Relaxed structures from a DFT study of Te on Pt's site at the top of the slip by 1/6[11-2] on (111) in Pt (Fm-3m)

They can include metastable forms and reference structures, such as a clean host or a free molecule. Learned potentials proposed many of the starting structures, and made any amorphous part.

A guest at one site (Pt119Te), relaxed in r2SCAN with the slip held:
120
Lattice="8.3613 -4.8274 0 0 9.6548 0 -0.1672 1.5126 22.8473" pbc="T T T"
Pt 5.574 -1.608 1.087
Pt 1.393 0.804 1.088
Pt 4.181 0.804 1.086
Pt 6.97 0.804 1.086
Pt 0.003 3.216 1.089
Pt 2.787 3.217 1.089
Pt 5.572 3.216 1.088
Pt 1.394 5.632 1.088
Pt 4.18 5.633 1.088
Pt 6.966 5.632 1.088
Pt 0 8.047 1.088
Pt 2.787 8.048 1.087
Pt 4.185 -0.802 3.359
Pt 6.982 -0.811 3.352
Pt 0.001 1.604 3.36
Pt 2.788 1.608 3.361
Pt 5.574 1.603 3.359
Pt 1.399 4.025 3.36
Pt 4.175 4.025 3.36
Pt 6.954 4.017 3.353
Pt 0 6.437 3.358
Pt 5.574 6.437 3.359
Pt 2.787 6.45 3.353
Pt 1.389 8.853 3.36
Pt 6.973 -2.417 5.629
Pt 2.788 -0.001 5.631
Pt 5.587 -0.008 5.616
Pt 1.395 2.414 5.631
Pt 4.179 2.412 5.63
Pt 6.962 2.41 5.628
Pt 0.006 4.828 5.629
Pt 2.787 4.84 5.619
Pt 5.568 4.827 5.63
Pt 1.392 7.247 5.629
Pt 4.183 7.246 5.63
Pt -0.014 9.647 5.616
Pt 5.579 -1.611 7.895
Pt 1.38 0.797 7.894
Pt 4.192 0.798 7.898
Pt 6.973 0.802 7.893
Pt 0.003 3.217 7.903
Pt 2.788 3.23 7.899
Pt 5.572 3.217 7.903
Pt 1.394 5.637 7.896
Pt 4.18 5.637 7.896
Pt 6.963 5.63 7.895
Pt -0.005 8.044 7.894
Pt 2.786 8.048 7.904
Pt 4.198 -0.838 10.211
Pt 6.966 -0.803 10.202
Pt -0.032 1.605 10.213
Te 2.783 1.612 10.241
Pt 5.609 1.608 10.207
Pt 4.196 4.05 10.209
Pt 6.971 4.023 10.202
Pt 1.373 4.054 10.213
Pt 0.003 6.439 10.203
Pt 2.788 6.436 10.203
Pt 5.576 6.435 10.204
Pt 1.376 8.827 10.213
Pt 5.429 -1.707 12.558
Pt 8.217 -1.72 12.552
Pt 1.181 0.681 12.592
Pt 4.037 0.696 12.566
Pt 6.824 0.692 12.555
Pt 2.622 3.15 12.568
Pt 5.392 3.114 12.55
Pt 8.172 3.109 12.555
Pt 6.78 5.523 12.556
Pt 1.235 5.555 12.559
Pt 4.012 5.566 12.556
Pt 2.62 7.976 12.552
Pt 8.188 -3.307 14.868
Pt 4.012 -0.906 14.865
Pt 6.797 -0.898 14.856
Pt 2.62 1.513 14.862
Pt 5.41 1.518 14.858
Pt 8.194 1.512 14.858
Pt 1.22 3.928 14.866
Pt 4.019 3.927 14.859
Pt 6.806 3.928 14.856
Pt 2.621 6.335 14.857
Pt 5.407 6.339 14.858
Pt 1.229 8.745 14.868
Pt 6.798 -2.507 17.126
Pt 2.621 -0.097 17.127
Pt 5.403 -0.095 17.126
Pt 8.188 -0.094 17.127
Pt 1.226 2.319 17.128
Pt 4.014 2.318 17.125
Pt 6.802 2.321 17.123
Pt 2.62 4.726 17.127
Pt 5.411 4.731 17.124
Pt 8.199 4.733 17.128
Pt 1.228 7.14 17.125
Pt 4.013 7.138 17.127
Pt 5.406 -1.707 19.392
Pt 8.193 -1.705 19.395
Pt 1.228 0.709 19.394
Pt 4.012 0.709 19.393
Pt 6.798 0.709 19.391
Pt 2.619 3.122 19.395
Pt 5.408 3.122 19.392
Pt 8.196 3.121 19.391
Pt 1.226 5.535 19.394
Pt 4.014 5.533 19.393
Pt 6.802 5.536 19.392
Pt 2.62 7.948 19.393
Pt 8.193 -3.315 21.665
Pt 4.014 -0.901 21.662
Pt 6.8 -0.901 21.664
Pt 2.62 1.511 21.664
Pt 5.408 1.513 21.662
Pt 8.195 1.513 21.662
Pt 1.226 3.927 21.666
Pt 4.014 3.927 21.664
Pt 6.801 3.926 21.662
Pt 2.62 6.34 21.666
Pt 5.406 6.34 21.663
Pt 1.225 8.754 21.662

A guest at one site (Pt119Te), relaxed in r2SCAN with the slip held:
120
Lattice="8.3613 -4.8274 0 0 9.6548 0 -0.1672 1.5126 22.8473" pbc="T T T"
Pt 5.586 -1.615 1.076
Pt 1.394 0.803 1.089
Pt 4.181 0.8 1.083
Pt 6.968 0.806 1.08
Pt 0.005 3.219 1.085
Pt 2.783 3.219 1.085
Pt 5.562 3.213 1.075
Pt 1.394 5.643 1.077
Pt 4.18 5.633 1.081
Pt 6.967 5.628 1.084
Pt -0.004 8.049 1.083
Pt 2.791 8.049 1.083
Pt 4.197 -0.813 3.342
Pt 1.393 4.039 3.345
Pt 6.952 4.015 3.342
Pt 6.973 -0.804 3.356
Pt 0 1.609 3.358
Pt 2.787 1.609 3.358
Pt 5.57 1.605 3.355
Pt 4.175 4.023 3.356
Pt -0.003 6.441 3.354
Pt 2.789 6.441 3.355
Pt 5.578 6.432 3.356
Pt 1.394 8.849 3.357
Pt 6.969 -2.413 5.631
Pt 2.794 -0.006 5.619
Pt 5.574 0 5.626
Pt 1.392 2.422 5.624
Pt 4.179 2.414 5.63
Pt 6.967 2.414 5.624
Pt -0.001 4.83 5.626
Pt 2.788 4.828 5.626
Pt 5.575 4.827 5.626
Pt 1.394 7.241 5.63
Pt 4.182 7.24 5.625
Pt -0.006 9.651 5.62
Pt 5.572 -1.607 7.901
Pt 4.2 0.804 7.908
Pt 6.966 0.805 7.898
Pt -0.013 3.241 7.911
Pt 2.797 3.238 7.91
Pt 5.575 3.219 7.899
Pt 1.394 5.63 7.902
Pt 4.181 5.631 7.899
Pt 6.947 5.634 7.908
Pt -0.01 8.025 7.906
Pt 2.799 8.023 7.908
Te 1.398 0.806 7.997
Pt 4.163 -0.795 10.219
Pt 6.946 -0.798 10.218
Pt 5.6 1.623 10.209
Pt 1.393 4.002 10.222
Pt 4.205 4.037 10.212
Pt 6.982 4.031 10.212
Pt 0.002 6.408 10.213
Pt 2.782 6.413 10.217
Pt 5.55 6.451 10.213
Pt -0.04 1.624 10.254
Pt 2.838 1.639 10.254
Pt 1.386 8.811 10.25
Pt 5.42 -1.715 12.558
Pt 8.196 -1.685 12.575
Pt 1.228 0.709 12.565
Pt 4.013 0.693 12.573
Pt 6.796 0.715 12.555
Pt 2.606 3.128 12.575
Pt 5.393 3.112 12.552
Pt 8.189 3.127 12.559
Pt 4.015 5.527 12.556
Pt 6.8 5.528 12.56
Pt 1.226 5.553 12.56
Pt 2.639 7.942 12.571
Pt 8.194 -3.314 14.856
Pt 4.019 -0.905 14.862
Pt 6.801 -0.898 14.859
Pt 2.617 1.511 14.86
Pt 5.404 1.513 14.856
Pt 8.192 1.516 14.855
Pt 1.225 3.934 14.865
Pt 4.012 3.924 14.857
Pt 6.797 3.924 14.852
Pt 2.624 6.338 14.858
Pt 5.411 6.337 14.855
Pt 1.227 8.752 14.854
Pt 6.803 -2.511 17.122
Pt 2.618 -0.097 17.121
Pt 5.406 -0.097 17.12
Pt 8.194 -0.094 17.123
Pt 1.225 2.318 17.124
Pt 4.011 2.316 17.122
Pt 6.799 2.317 17.117
Pt 2.62 4.732 17.123
Pt 5.408 4.729 17.118
Pt 8.195 4.731 17.117
Pt 1.227 7.146 17.119
Pt 4.016 7.143 17.12
Pt 5.405 -1.706 19.387
Pt 8.193 -1.705 19.391
Pt 1.226 0.708 19.389
Pt 4.014 0.708 19.388
Pt 6.8 0.708 19.386
Pt 2.621 3.122 19.391
Pt 5.409 3.122 19.385
Pt 8.195 3.122 19.384
Pt 1.226 5.535 19.389
Pt 4.014 5.535 19.386
Pt 6.801 5.535 19.387
Pt 2.619 7.949 19.385
Pt 8.194 -3.315 21.66
Pt 4.013 -0.9 21.656
Pt 6.802 -0.902 21.659
Pt 2.62 1.513 21.66
Pt 5.408 1.513 21.656
Pt 8.194 1.512 21.657
Pt 1.226 3.925 21.661
Pt 4.012 3.925 21.658
Pt 6.801 3.927 21.655
Pt 2.62 6.339 21.657
Pt 5.406 6.34 21.657
Pt 1.226 8.754 21.658

A guest at one site (Pt119Te), relaxed in r2SCAN with the slip held:
120
Lattice="8.3613 -4.8274 0 0 9.6548 0 -0.1672 1.5126 22.8473" pbc="T T T"
Pt 5.578 -1.613 1.081
Pt 1.394 0.803 1.078
Pt 4.2 0.795 1.066
Pt 6.974 0.805 1.081
Pt -0.001 3.218 1.078
Pt 2.789 3.218 1.078
Pt 5.571 3.214 1.081
Pt 1.394 5.649 1.068
Pt 4.174 5.633 1.081
Pt 6.949 5.623 1.067
Pt -0.003 8.051 1.081
Pt 2.79 8.051 1.081
Pt -0.012 1.602 3.339
Pt 2.8 1.602 3.339
Pt 1.394 4.037 3.341
Pt 4.184 -0.807 3.357
Pt 6.968 -0.804 3.359
Pt 5.578 1.607 3.357
Pt 4.181 4.024 3.359
Pt 6.964 4.02 3.357
Pt -0.001 6.441 3.357
Pt 2.788 6.441 3.357
Pt 5.571 6.435 3.358
Pt 1.393 8.849 3.359
Pt 6.947 -2.415 5.64
Pt 2.799 -0.019 5.639
Pt 5.576 0 5.64
Pt 4.2 2.413 5.639
Pt 6.966 2.413 5.64
Pt -0.009 4.847 5.641
Pt 2.797 4.848 5.641
Pt 5.572 4.827 5.64
Pt 1.394 7.242 5.641
Pt 4.182 7.242 5.641
Pt -0.013 9.634 5.639
Te 1.394 2.413 5.663
Pt 5.569 -1.608 7.921
Pt 1.395 0.786 7.936
Pt 4.182 0.804 7.918
Pt 6.963 0.808 7.922
Pt -0.017 3.23 7.94
Pt 2.803 3.228 7.942
Pt 5.579 3.219 7.921
Pt 1.394 5.634 7.921
Pt 4.184 5.635 7.922
Pt 6.966 5.631 7.917
Pt -0.001 8.04 7.92
Pt 2.788 8.04 7.921
Pt 4.164 -0.805 10.222
Pt 6.94 -0.795 10.238
Pt 0.004 1.612 10.219
Pt 2.787 1.612 10.221
Pt 5.568 1.617 10.224
Pt 1.395 4.023 10.224
Pt 4.211 4.039 10.238
Pt 6.982 4.024 10.22
Pt -0.006 6.424 10.224
Pt 2.79 6.426 10.224
Pt 5.582 6.446 10.221
Pt 1.39 8.825 10.235
Pt 5.404 -1.705 12.561
Pt 8.193 -1.704 12.552
Pt 1.229 0.708 12.551
Pt 4.013 0.708 12.555
Pt 6.798 0.712 12.566
Pt 2.62 3.121 12.554
Pt 5.409 3.123 12.564
Pt 8.195 3.121 12.561
Pt 1.224 5.534 12.558
Pt 4.013 5.534 12.565
Pt 6.802 5.537 12.552
Pt 2.622 7.944 12.565
Pt 8.195 -3.314 14.847
Pt 2.62 1.512 14.848
Pt 4.016 -0.902 14.853
Pt 6.804 -0.903 14.853
Pt 5.406 1.511 14.854
Pt 8.195 1.515 14.855
Pt 1.226 3.927 14.851
Pt 4.009 3.924 14.856
Pt 6.799 3.927 14.852
Pt 2.618 6.341 14.856
Pt 5.408 6.339 14.853
Pt 1.226 8.757 14.852
Pt 6.801 -2.511 17.115
Pt 2.62 -0.096 17.112
Pt 5.407 -0.097 17.115
Pt 8.194 -0.096 17.117
Pt 1.227 2.317 17.114
Pt 4.013 2.316 17.115
Pt 6.8 2.318 17.116
Pt 2.62 4.731 17.117
Pt 5.408 4.73 17.115
Pt 8.194 4.732 17.112
Pt 1.226 7.146 17.116
Pt 4.014 7.144 17.117
Pt 5.406 -1.706 19.382
Pt 8.194 -1.706 19.382
Pt 1.226 0.711 19.381
Pt 4.012 0.708 19.38
Pt 6.801 0.706 19.383
Pt 2.62 3.122 19.383
Pt 5.407 3.122 19.382
Pt 8.194 3.122 19.381
Pt 1.226 5.534 19.383
Pt 4.013 5.534 19.383
Pt 6.802 5.536 19.38
Pt 2.62 7.949 19.382
Pt 5.419 1.507 21.646
Pt 5.396 6.335 21.647
Pt 1.226 8.766 21.646
Pt 8.19 -3.312 21.653
Pt 4.013 -0.9 21.653
Pt 6.8 -0.906 21.653
Pt 2.624 1.515 21.653
Pt 8.199 1.514 21.654
Pt 1.226 3.925 21.655
Pt 4.014 3.922 21.654
Pt 6.801 3.927 21.653
Pt 2.615 6.341 21.654

A guest at one site (Pt119Te), relaxed in r2SCAN with the slip held:
120
Lattice="8.3613 -4.8274 0 0 9.6548 0 -0.1672 1.5126 22.8473" pbc="T T T"
Pt 5.577 -1.613 1.082
Pt 1.378 0.796 1.062
Pt 4.196 0.796 1.062
Pt 6.972 0.803 1.081
Pt -0.001 3.219 1.083
Pt 2.787 3.235 1.064
Pt 5.576 3.22 1.083
Pt 1.392 5.636 1.081
Pt 4.182 5.636 1.081
Pt 6.964 5.631 1.081
Pt -0.003 8.042 1.082
Pt 2.787 8.043 1.084
Pt 4.193 -0.825 3.369
Pt 6.968 -0.805 3.369
Pt -0.02 1.609 3.369
Te 2.787 1.606 3.362
Pt 5.595 1.609 3.369
Pt 1.383 4.044 3.369
Pt 4.191 4.044 3.369
Pt 6.968 4.023 3.369
Pt -0.002 6.437 3.369
Pt 2.787 6.438 3.37
Pt 5.576 6.436 3.369
Pt 1.382 8.83 3.37
Pt 6.965 -2.412 5.653
Pt 2.787 -0.015 5.669
Pt 5.576 -0.001 5.65
Pt 1.381 2.421 5.67
Pt 4.193 2.422 5.669
Pt 6.97 2.415 5.653
Pt -0.002 4.83 5.654
Pt 2.787 4.83 5.652
Pt 5.576 4.83 5.654
Pt 1.392 7.237 5.654
Pt 4.182 7.237 5.653
Pt -0.002 9.654 5.651
Pt 5.57 -1.609 7.921
Pt 1.391 0.803 7.926
Pt 4.183 0.804 7.925
Pt 6.965 0.808 7.922
Pt -0.015 3.227 7.938
Pt 2.787 3.221 7.926
Pt 5.589 3.227 7.937
Pt 1.392 5.628 7.923
Pt 4.183 5.628 7.923
Pt 6.97 5.635 7.922
Pt 0.004 8.045 7.921
Pt 2.787 8.03 7.935
Pt 4.175 -0.807 10.22
Pt 6.954 -0.797 10.228
Pt 0 1.615 10.221
Pt 2.786 1.611 10.217
Pt 5.574 1.615 10.221
Pt 1.387 4.02 10.221
Pt 4.186 4.02 10.221
Pt 6.981 4.028 10.227
Pt 0.002 6.436 10.218
Pt 2.788 6.423 10.227
Pt 5.574 6.435 10.218
Pt 1.399 8.849 10.219
Pt 5.408 -1.706 12.552
Pt 8.196 -1.706 12.556
Pt 1.227 0.709 12.551
Pt 4.014 0.708 12.552
Pt 6.801 0.709 12.554
Pt 2.621 3.12 12.554
Pt 5.406 3.122 12.556
Pt 8.194 3.122 12.552
Pt 1.226 5.535 12.554
Pt 4.012 5.534 12.555
Pt 6.799 5.537 12.553
Pt 2.62 7.949 12.554
Pt 8.194 -3.315 14.847
Pt 4.014 -0.901 14.845
Pt 6.8 -0.901 14.847
Pt 2.62 1.512 14.848
Pt 5.408 1.512 14.848
Pt 8.194 1.513 14.846
Pt 1.226 3.926 14.849
Pt 4.013 3.926 14.849
Pt 6.801 3.926 14.847
Pt 2.619 6.34 14.849
Pt 5.407 6.34 14.846
Pt 1.226 8.754 14.845
Pt 6.8 -2.51 17.109
Pt 2.62 -0.094 17.109
Pt 5.405 -0.097 17.108
Pt 8.196 -0.098 17.109
Pt 1.226 2.318 17.111
Pt 4.014 2.317 17.111
Pt 6.801 2.317 17.109
Pt 2.62 4.73 17.11
Pt 5.405 4.73 17.11
Pt 8.196 4.731 17.109
Pt 1.226 7.144 17.109
Pt 4.013 7.144 17.109
Pt 5.406 -1.706 19.376
Pt 8.193 -1.71 19.377
Pt 1.223 0.711 19.378
Pt 4.017 0.711 19.378
Pt 6.81 0.702 19.37
Pt 2.62 3.122 19.38
Pt 5.408 3.117 19.377
Pt 8.194 3.122 19.376
Pt 1.229 5.537 19.377
Pt 4.01 5.537 19.378
Pt 6.791 5.53 19.37
Pt 2.62 7.961 19.369
Pt 8.178 -3.323 21.637
Pt 2.62 1.51 21.649
Pt 5.423 1.504 21.637
Pt 1.225 3.927 21.648
Pt 4.015 3.927 21.648
Pt 2.62 6.357 21.637
Pt 4.016 -0.898 21.651
Pt 6.804 -0.905 21.651
Pt 8.198 1.513 21.651
Pt 6.797 3.923 21.651
Pt 5.403 6.341 21.651
Pt 1.224 8.757 21.651

A guest at one site (Pt119Te), relaxed in r2SCAN with the slip held:
120
Lattice="8.3613 -4.8274 0 0 9.6548 0 -0.1672 1.5126 22.8473" pbc="T T T"
Pt 5.575 -1.609 1.093
Pt 8.35 -1.589 1.094
Te 1.394 0.806 1.091
Pt 4.203 0.804 1.092
Pt 6.968 0.805 1.093
Pt 2.799 3.239 1.094
Pt 5.573 3.218 1.093
Pt 8.349 3.197 1.093
Pt 1.394 5.632 1.094
Pt 4.181 5.632 1.093
Pt 6.945 5.631 1.093
Pt 2.799 8.025 1.093
Pt 4.184 -0.806 3.38
Pt 6.967 -0.801 3.381
Pt -0.013 1.616 3.397
Pt 2.8 1.616 3.397
Pt 5.576 1.61 3.38
Pt 1.394 4.027 3.38
Pt 4.182 4.026 3.381
Pt 6.964 4.021 3.379
Pt -0.002 6.434 3.382
Pt 2.79 6.434 3.382
Pt 5.572 6.437 3.381
Pt 1.393 8.834 3.396
Pt 6.956 -2.406 5.667
Pt 2.789 -0.002 5.657
Pt 5.573 0.003 5.653
Pt 1.393 2.416 5.658
Pt 4.193 2.421 5.667
Pt 6.969 2.413 5.654
Pt -0.001 4.825 5.655
Pt 2.789 4.825 5.655
Pt 5.575 4.83 5.653
Pt 1.394 7.227 5.666
Pt 4.179 7.24 5.654
Pt -0.002 9.653 5.657
Pt 5.565 -1.605 7.926
Pt 1.394 0.805 7.92
Pt 4.181 0.808 7.92
Pt 6.968 0.804 7.921
Pt -0.003 3.216 7.922
Pt 2.79 3.216 7.921
Pt 5.583 3.223 7.926
Pt 1.393 5.623 7.926
Pt 4.181 5.631 7.921
Pt 6.968 5.635 7.92
Pt 0.004 8.045 7.92
Pt 2.784 8.045 7.92
Pt 4.18 -0.804 10.215
Pt 6.967 -0.805 10.216
Pt -0.001 1.609 10.217
Pt 2.788 1.61 10.216
Pt 5.575 1.608 10.215
Pt 1.394 4.023 10.216
Pt 4.181 4.022 10.216
Pt 6.968 4.022 10.214
Pt 0.001 6.436 10.215
Pt 2.786 6.436 10.215
Pt 5.573 6.436 10.215
Pt 1.393 8.853 10.215
Pt 5.408 -1.706 12.547
Pt 8.195 -1.706 12.548
Pt 4.015 0.707 12.546
Pt 6.801 0.709 12.547
Pt 2.618 3.121 12.548
Pt 5.406 3.122 12.547
Pt 8.193 3.123 12.545
Pt 1.226 5.537 12.549
Pt 4.013 5.536 12.548
Pt 6.799 5.535 12.547
Pt 2.621 7.95 12.545
Pt 1.226 0.707 12.551
Pt 8.194 -3.315 14.842
Pt 4.014 -0.901 14.84
Pt 6.803 -0.902 14.841
Pt 2.62 1.512 14.842
Pt 5.407 1.513 14.84
Pt 8.193 1.513 14.841
Pt 1.226 3.926 14.842
Pt 4.01 3.925 14.841
Pt 6.8 3.927 14.84
Pt 2.62 6.34 14.841
Pt 5.407 6.34 14.84
Pt 1.226 8.755 14.84
Pt 6.8 -2.514 17.105
Pt 2.622 -0.095 17.105
Pt 5.415 -0.101 17.098
Pt 8.197 -0.096 17.105
Pt 1.226 2.317 17.106
Pt 4.014 2.314 17.105
Pt 6.8 2.317 17.104
Pt 2.617 4.732 17.105
Pt 5.399 4.727 17.098
Pt 8.192 4.733 17.105
Pt 4.013 7.145 17.104
Pt 1.226 7.155 17.097
Pt 5.408 -1.709 19.375
Pt 8.192 -1.704 19.372
Pt 1.226 0.707 19.373
Pt 4.025 0.7 19.362
Pt 6.802 0.709 19.374
Pt 2.622 3.124 19.372
Pt 5.406 3.119 19.375
Pt 8.193 3.123 19.374
Pt 1.226 5.549 19.362
Pt 4.012 5.536 19.374
Pt 6.789 5.528 19.362
Pt 2.621 7.951 19.374
Pt 8.18 -3.323 21.635
Pt 2.634 1.505 21.635
Pt 1.226 3.942 21.635
Pt 4.015 -0.904 21.652
Pt 6.798 -0.899 21.653
Pt 5.41 1.512 21.651
Pt 8.192 1.516 21.651
Pt 4.016 3.928 21.653
Pt 6.799 3.923 21.652
Pt 2.622 6.343 21.651
Pt 5.404 6.34 21.651
Pt 1.226 8.749 21.654
